Relaxed structures from a DFT study of these cases:
- Cl in place of one Si atom in the top plane of the Si-terminated tetragonal MoSi2(112) surface
- Cl in place of one Si atom 0.5 Å below the Si-terminated tetragonal MoSi2(112) surface
- Cl in place of one Si atom 2.5 Å below the Si-terminated tetragonal MoSi2(112) surface
- Cl in place of one Si atom 4.4 Å below the Si-terminated tetragonal MoSi2(112) surface

They can include metastable forms, forms that only their symmetry keeps from distorting, and reference structures, such as a clean host or a free molecule. Many lattices were held, and may come from another functional. Learned potentials proposed many of the starting structures, and made any amorphous part.

A slab (1 Cl, 20 Mo and 47 Si atoms), relaxed in rev-vdW-DF2 with the first 20 atoms held:
68
Lattice="9.0932 0 0 -4.5466 9.0856 0 0 0 24" pbc="T T F"
Si 2.273 3.452 5.5
Si 6.82 3.452 5.5
Si -2.273 7.995 5.5
Si 2.273 7.995 5.5
Si 0 2.289 6.172
Si 4.546 2.289 6.172
Si 0 6.832 6.172
Si 4.546 6.832 6.172
Mo 2.273 1.168 6.82
Mo 6.82 1.168 6.82
Mo -2.273 5.711 6.82
Mo 2.273 5.711 6.82
Si 0 0.047 7.468
Si 4.546 0.047 7.468
Si 0 4.59 7.468
Si 4.546 4.59 7.468
Si 2.273 3.426 8.141
Si 6.82 3.426 8.141
Si -2.273 7.969 8.141
Si 2.273 7.969 8.141
Mo 0.005 2.294 8.79
Mo 4.543 2.294 8.789
Mo 0 6.834 8.784
Mo 4.546 6.834 8.786
Si 2.273 1.163 9.408
Si 6.82 1.159 9.403
Si -2.274 5.703 9.4
Si 2.273 5.701 9.404
Si 0.002 0.007 10.1
Si 4.545 0.006 10.1
Si 0.002 4.549 10.102
Si 4.546 4.55 10.105
Mo 6.816 3.412 10.731
Mo -2.274 7.97 10.737
Mo 2.273 7.966 10.731
Mo 2.276 3.416 10.77
Si 4.543 2.304 11.443
Si 0.004 6.839 11.427
Si 4.543 6.845 11.433
Si 0.008 2.305 11.45
Si 6.822 1.131 12.069
Si 2.272 1.157 12.092
Si -2.279 5.685 12.061
Si 2.276 5.672 12.072
Mo 0.004 0.016 12.716
Mo 4.542 0.012 12.714
Mo -0.016 4.568 12.68
Mo 4.558 4.567 12.698
Si 6.857 3.386 13.276
Si -2.272 7.948 13.291
Si 2.277 7.923 13.291
Si 2.248 3.418 13.444
Si 4.522 2.29 14.175
Si -0.024 6.789 14.178
Si 4.556 6.79 14.165
Si 0 2.317 14.26
Mo 6.816 1.1 14.616
Mo -2.274 5.638 14.611
Mo 2.264 5.701 14.609
Mo 2.282 1.087 14.686
Si 4.544 0.015 15.287
Si 9.068 0.016 15.281
Si 0.05 4.554 15.343
Si 4.409 4.561 15.36
Si 6.509 3.335 15.693
Si -2.33 7.821 15.736
Si 2.212 7.882 15.754
Cl 2.305 2.214 16.825

A slab (1 Cl, 20 Mo and 47 Si atoms), relaxed in rev-vdW-DF2 with the first 20 atoms held:
68
Lattice="9.0932 0 0 -4.5466 9.0856 0 0 0 24" pbc="T T F"
Si 2.273 3.452 5.5
Si 6.82 3.452 5.5
Si -2.273 7.995 5.5
Si 2.273 7.995 5.5
Si 0 2.289 6.172
Si 4.546 2.289 6.172
Si 0 6.832 6.172
Si 4.546 6.832 6.172
Mo 2.273 1.168 6.82
Mo 6.82 1.168 6.82
Mo -2.273 5.711 6.82
Mo 2.273 5.711 6.82
Si 0 0.047 7.468
Si 4.546 0.047 7.468
Si 0 4.59 7.468
Si 4.546 4.59 7.468
Si 2.273 3.426 8.141
Si 6.82 3.426 8.141
Si -2.273 7.969 8.141
Si 2.273 7.969 8.141
Mo 0.002 2.294 8.791
Mo 4.545 2.295 8.792
Mo -0.001 6.835 8.789
Mo 4.549 6.832 8.792
Si 2.275 1.163 9.403
Si 6.819 1.161 9.402
Si -2.273 5.701 9.4
Si 2.273 5.7 9.405
Si 0.001 0.006 10.093
Si 4.55 0.011 10.097
Si 0.003 4.547 10.101
Si 4.544 4.546 10.105
Mo 6.817 3.419 10.74
Mo -2.27 7.968 10.742
Mo 2.271 7.959 10.736
Mo 2.274 3.419 10.766
Si 0.004 2.303 11.437
Si 4.539 2.311 11.447
Si 0.003 6.841 11.426
Si 4.548 6.834 11.429
Si 2.273 1.143 12.066
Si 6.825 1.132 12.065
Si -2.27 5.684 12.066
Si 2.268 5.664 12.087
Mo 4.561 0.012 12.707
Mo -0.008 4.562 12.707
Mo 4.55 4.57 12.73
Mo 4.536 9.084 12.69
Si 6.809 3.383 13.294
Si 2.296 7.922 13.29
Si -2.273 7.954 13.312
Si 2.265 3.403 13.442
Si 0.001 6.814 14.139
Si 4.518 2.25 14.22
Si 0.046 2.277 14.165
Si 4.553 6.817 14.196
Mo 2.264 1.052 14.569
Mo 6.835 1.1 14.611
Mo -2.239 5.68 14.605
Mo 2.248 5.69 14.659
Si 4.479 0.023 15.303
Si 9.06 0.013 15.281
Si 4.871 4.382 15.284
Si 0.087 4.581 15.333
Si 2.045 7.922 15.745
Si 7.193 3.312 15.761
Si -2.415 7.885 15.802
Cl 3.358 4.71 16.795

A slab (1 Cl, 20 Mo and 47 Si atoms), relaxed in rev-vdW-DF2 with the first 20 atoms held:
68
Lattice="9.0932 0 0 -4.5466 9.0856 0 0 0 24" pbc="T T F"
Si 2.273 3.452 5.5
Si 6.82 3.452 5.5
Si -2.273 7.995 5.5
Si 2.273 7.995 5.5
Si 0 2.289 6.172
Si 4.546 2.289 6.172
Si 0 6.832 6.172
Si 4.546 6.832 6.172
Mo 2.273 1.168 6.82
Mo 6.82 1.168 6.82
Mo -2.273 5.711 6.82
Mo 2.273 5.711 6.82
Si 0 0.047 7.468
Si 4.546 0.047 7.468
Si 0 4.59 7.468
Si 4.546 4.59 7.468
Si 2.273 3.426 8.141
Si 6.82 3.426 8.141
Si -2.273 7.969 8.141
Si 2.273 7.969 8.141
Mo 0 2.296 8.788
Mo 4.547 2.294 8.79
Mo -0.001 6.836 8.788
Mo 4.547 6.836 8.789
Si 2.273 1.16 9.399
Si 6.818 1.162 9.402
Si -2.271 5.703 9.405
Si 2.272 5.705 9.405
Si -0.001 0.006 10.094
Si 4.545 0.003 10.098
Si 4.549 4.547 10.098
Si -0.001 4.561 10.13
Mo 2.28 3.42 10.743
Mo -2.28 7.966 10.741
Mo 2.278 7.968 10.739
Mo 6.811 3.42 10.756
Si -0.004 2.301 11.401
Si 4.549 2.307 11.42
Si 0.005 6.841 11.439
Si 4.549 6.838 11.423
Si 2.268 1.141 12.066
Si 6.81 1.156 12.078
Si -2.27 5.682 12.076
Si 2.275 5.683 12.075
Mo -0.011 0.022 12.706
Mo 4.539 0.013 12.714
Mo -0.001 4.56 12.692
Mo 4.554 4.564 12.733
Si 2.257 3.431 13.304
Si -2.248 7.929 13.294
Si 2.276 7.934 13.287
Si 6.873 3.431 13.381
Si -0.032 2.251 14.05
Si 4.494 2.268 14.102
Si -0.022 6.742 14.185
Si 4.527 6.827 14.161
Mo 2.247 1.137 14.629
Mo 6.787 1.094 14.629
Mo 2.331 5.644 14.639
Mo -2.316 5.667 14.645
Si 4.446 0.033 15.296
Si 8.989 0.077 15.311
Si 4.507 4.608 15.355
Si 2.029 3.399 15.704
Si 1.954 7.848 15.727
Si -2.639 7.904 15.731
Si 6.361 3.214 15.816
Cl -1.222 4.571 16.727

A slab (1 Cl, 20 Mo and 47 Si atoms), relaxed in rev-vdW-DF2 with the first 20 atoms held:
68
Lattice="9.0932 0 0 -4.5466 9.0856 0 0 0 24" pbc="T T F"
Si 2.273 3.452 5.5
Si 6.82 3.452 5.5
Si -2.273 7.995 5.5
Si 2.273 7.995 5.5
Si 0 2.289 6.172
Si 4.546 2.289 6.172
Si 0 6.832 6.172
Si 4.546 6.832 6.172
Mo 2.273 1.168 6.82
Mo 6.82 1.168 6.82
Mo -2.273 5.711 6.82
Mo 2.273 5.711 6.82
Si 0 0.047 7.468
Si 4.546 0.047 7.468
Si 0 4.59 7.468
Si 4.546 4.59 7.468
Si 2.273 3.426 8.141
Si 6.82 3.426 8.141
Si -2.273 7.969 8.141
Si 2.273 7.969 8.141
Mo -0.001 2.294 8.806
Mo 4.547 2.294 8.807
Mo -0.004 6.839 8.806
Mo 4.55 6.84 8.806
Si 2.273 1.164 9.394
Si 6.82 1.157 9.403
Si -2.274 5.708 9.398
Si 2.273 5.711 9.402
Si -0.005 0.008 10.091
Si 4.551 0.008 10.09
Si 0.002 4.549 10.098
Si 4.544 4.55 10.099
Mo 2.273 3.44 10.752
Mo 6.819 3.414 10.758
Mo -2.273 7.97 10.766
Mo 2.273 7.969 10.766
Si -0.015 2.303 11.438
Si 4.559 2.303 11.438
Si 0.011 6.836 11.425
Si 4.533 6.838 11.425
Si 2.271 1.221 12.022
Si -2.274 5.613 12.023
Si 6.82 1.13 12.092
Si 2.272 5.684 12.096
Mo 0.021 0 12.725
Mo -0.002 4.561 12.728
Mo 4.546 4.562 12.727
Mo -0.026 9.083 12.723
Si 2.268 3.405 13.329
Si 6.818 3.394 13.341
Si 2.27 7.941 13.34
Cl -2.273 7.981 13.356
Si -0.004 2.287 14.221
Si 4.55 2.289 14.216
Si 0.048 6.787 14.3
Si 4.498 6.789 14.296
Mo 2.271 1.097 14.601
Mo -2.277 5.648 14.617
Mo 6.815 1.099 14.651
Mo 2.27 5.624 14.669
Si -0.009 4.511 15.328
Si 4.559 4.516 15.331
Si -4.522 9.073 15.353
Si -0.02 9.074 15.352
Si 2.307 3.298 15.841
Si 6.825 3.367 15.857
Si 2.293 7.862 15.856
Si -2.245 7.856 16.119

A slab (1 Cl, 20 Mo and 47 Si atoms), relaxed in rev-vdW-DF2 with the first 20 atoms held:
68
Lattice="9.0932 0 0 -4.5466 9.0856 0 0 0 24" pbc="T T F"
Si 2.273 3.452 5.5
Si 6.82 3.452 5.5
Si -2.273 7.995 5.5
Si 2.273 7.995 5.5
Si 0 2.289 6.172
Si 4.546 2.289 6.172
Si 0 6.832 6.172
Si 4.546 6.832 6.172
Mo 2.273 1.168 6.82
Mo 6.82 1.168 6.82
Mo -2.273 5.711 6.82
Mo 2.273 5.711 6.82
Si 0 0.047 7.468
Si 4.546 0.047 7.468
Si 0 4.59 7.468
Si 4.546 4.59 7.468
Si 2.273 3.426 8.141
Si 6.82 3.426 8.141
Si -2.273 7.969 8.141
Si 2.273 7.969 8.141
Mo -0.007 2.304 8.784
Mo 4.554 2.3 8.793
Mo 0.012 6.834 8.792
Mo 4.536 6.834 8.787
Si 2.273 1.161 9.392
Si 6.817 1.159 9.406
Si -2.27 5.701 9.394
Si 2.273 5.709 9.407
Si 0.001 0.02 10.084
Si 4.542 0.007 10.099
Si 0.004 4.556 10.104
Si 4.544 4.55 10.102
Mo -2.272 7.971 10.667
Mo 2.277 3.422 10.751
Mo 6.813 3.43 10.765
Mo 2.267 7.968 10.756
Si -0.006 2.317 11.426
Si 4.546 2.279 11.428
Si -0.017 6.855 11.435
Si 4.588 6.867 11.385
Si 2.248 1.126 12.035
Si 6.832 1.138 12.087
Si -2.256 5.664 12.053
Si 2.271 5.681 12.086
Mo 9.057 0.037 12.687
Mo 4.54 4.55 12.731
Mo 0.016 4.576 12.742
Mo -0.017 9.083 12.749
Si 2.28 3.373 13.318
Si 2.25 7.947 13.34
Si 6.816 3.417 13.35
Cl -2.122 7.908 13.791
Si 4.494 6.818 13.929
Si -0.001 2.296 14.149
Si 4.565 2.239 14.174
Si 0.116 6.784 14.399
Mo 2.269 1.109 14.592
Mo 6.851 1.082 14.664
Mo -2.308 5.586 14.652
Mo 2.351 5.642 14.684
Si 0.041 0.049 15.333
Si 4.554 4.438 15.333
Si 4.546 0.035 15.438
Si 0.027 4.525 15.351
Si 2.263 3.283 15.829
Si 6.885 3.309 15.857
Si 2.287 7.895 15.893
Si 4.639 6.761 16.331

A slab (1 Cl, 20 Mo and 47 Si atoms), relaxed in rev-vdW-DF2 with the first 20 atoms held:
68
Lattice="9.0932 0 0 -4.5466 9.0856 0 0 0 24" pbc="T T F"
Si 2.273 3.452 5.5
Si 6.82 3.452 5.5
Si -2.273 7.995 5.5
Si 2.273 7.995 5.5
Si 0 2.289 6.172
Si 4.546 2.289 6.172
Si 0 6.832 6.172
Si 4.546 6.832 6.172
Mo 2.273 1.168 6.82
Mo 6.82 1.168 6.82
Mo -2.273 5.711 6.82
Mo 2.273 5.711 6.82
Si 0 0.047 7.468
Si 4.546 0.047 7.468
Si 0 4.59 7.468
Si 4.546 4.59 7.468
Si 2.273 3.426 8.141
Si 6.82 3.426 8.141
Si -2.273 7.969 8.141
Si 2.273 7.969 8.141
Mo 0.001 2.309 8.765
Mo 4.548 2.299 8.81
Mo 0 6.84 8.807
Mo 4.547 6.83 8.801
Si 2.268 1.165 9.416
Si 6.825 1.164 9.415
Si -2.279 5.705 9.409
Si 2.28 5.706 9.409
Si 0.003 4.594 10.042
Si 4.547 9.026 10.048
Si 4.546 4.548 10.105
Si 0 9.083 10.1
Mo 2.275 3.421 10.766
Mo 6.822 3.417 10.769
Mo -2.272 7.964 10.768
Mo 2.271 7.965 10.771
Si 4.546 2.303 11.45
Si -0.001 6.829 11.458
Si 4.546 6.853 11.467
Cl -0.006 2.304 11.576
Si 2.369 1.102 12.128
Si 6.723 1.102 12.129
Si -2.271 5.676 12.092
Si 2.271 5.677 12.093
Mo 0 0.017 12.721
Mo 0 4.481 12.698
Mo 4.548 4.54 12.719
Mo -0.001 9.063 12.734
Si 2.291 3.397 13.369
Si 6.798 3.398 13.375
Si -2.289 7.927 13.354
Si 2.284 7.929 13.356
Si 4.544 6.82 14.204
Si 4.547 2.283 14.252
Si -0.001 6.866 14.28
Si 0 2.304 14.519
Mo -2.266 5.642 14.647
Mo 2.264 5.639 14.646
Mo 2.264 1.096 14.669
Mo 6.825 1.096 14.671
Si 4.55 4.549 15.324
Si 0.002 4.571 15.322
Si 4.539 9.038 15.318
Si 4.538 0.002 15.351
Si 2.339 3.333 15.892
Si 6.787 3.336 15.902
Si -2.322 7.864 15.887
Si 2.251 7.864 15.888
